Relaxed crystal structures

GdNi3Sn2 (P6/mmm), relaxed in r2SCAN:
{"group": "P6/mmm", "cell": {"a": 9.482, "c": 4.035}, "sites": [["Gd", "1b", 0, 0, 0.5], ["Gd", "2c", "1/3", "2/3", 0], ["Ni", "3g", 0.5, 0, 0.5], ["Ni", "6m", 0.183, 0.366, 0.5], ["Sn", "6j", 0.323, 0, 0]]}

Gd2Ir5SnB2 (P4/mbm), relaxed in r2SCAN:
{"group": "P4/mbm", "cell": {"a": 9.622, "c": 3.288}, "sites": [["Gd", "4g", 0.1771, 0.6771, 0], ["Sn", "2a", 0, 0, 0], ["Ir", "8j", 0.0697, 0.2261, 0.5], ["Ir", "2c", 0, 0.5, 0.5], ["B", "4g", 0.6196, 0.1196, 0]]}

Gd2Ir5Be2Sn (P4/mbm), relaxed in r2SCAN:
{"group": "P4/mbm", "cell": {"a": 9.736, "c": 3.297}, "sites": [["Gd", "4g", 0.1773, 0.6773, 0], ["Sn", "2a", 0, 0, 0], ["Ir", "8j", 0.0674, 0.2194, 0.5], ["Ir", "2c", 0, 0.5, 0.5], ["Be", "4g", 0.6182, 0.1182, 0]]}

Gd2Ir5SnSi2 (P4/mbm), relaxed in r2SCAN:
{"group": "P4/mbm", "cell": {"a": 9.725, "c": 3.588}, "sites": [["Gd", "4g", 0.1769, 0.6769, 0], ["Sn", "2a", 0, 0, 0], ["Ir", "8j", 0.0685, 0.2179, 0.5], ["Ir", "2c", 0, 0.5, 0.5], ["Si", "4g", 0.621, 0.121, 0]]}

Gd2NiSnO6 (P21/c), relaxed in r2SCAN:
{"group": "P2_1/n", "cell": {"a": 5.417, "b": 5.731, "c": 7.814, "beta": 91.04}, "sites": [["Gd", "4e", 0.9789, 0.067, 0.2511], ["Ni", "2b", 0.5, 0, 0], ["Sn", "2c", 0, 0.5, 0], ["O", "4e", 0.1186, 0.4552, 0.2497], ["O", "4e", 0.6925, 0.3073, 0.0583], ["O", "4e", 0.6894, 0.3012, 0.4382]]}

Gd3SnC (Pm-3m), relaxed in r2SCAN:
{"group": "Pm-3m", "cell": {"a": 4.946}, "sites": [["Sn", "1a", 0, 0, 0], ["C", "1b", 0.5, 0.5, 0.5], ["Gd", "3c", 0, 0.5, 0.5]]}
